Relaxed crystal structures

Sr2IrH6 (Fm-3m), relaxed in r2SCAN:
{"group": "Fm-3m", "cell": {"a": 7.632}, "sites": [["Sr", "8c", 0.25, 0.25, 0.25], ["Ir", "4a", 0, 0, 0], ["H", "24e", 0.2237, 0, 0]]}

Sr2PtH6 (Fm-3m), relaxed in r2SCAN:
{"group": "Fm-3m", "cell": {"a": 7.659}, "sites": [["Sr", "8c", 0.25, 0.25, 0.25], ["Pt", "4a", 0, 0, 0], ["H", "24e", 0.2283, 0, 0]]}

Ba2RhH6 (Fm-3m), relaxed in r2SCAN:
{"group": "Fm-3m", "cell": {"a": 8.044}, "sites": [["Ba", "8c", 0.25, 0.25, 0.25], ["Rh", "4a", 0, 0, 0], ["H", "24e", 0.2117, 0, 0]]}

La2RuH6 (Fm-3m), relaxed in r2SCAN:
{"group": "Fm-3m", "cell": {"a": 7.525}, "sites": [["La", "8c", 0.25, 0.25, 0.25], ["Ru", "4a", 0, 0, 0], ["H", "24e", 0.2309, 0, 0]]}

La2TcH6 (Fm-3m), relaxed in r2SCAN:
{"group": "Fm-3m", "cell": {"a": 7.532}, "sites": [["La", "8c", 0.25, 0.25, 0.25], ["Tc", "4a", 0, 0, 0], ["H", "24e", 0.2373, 0, 0]]}
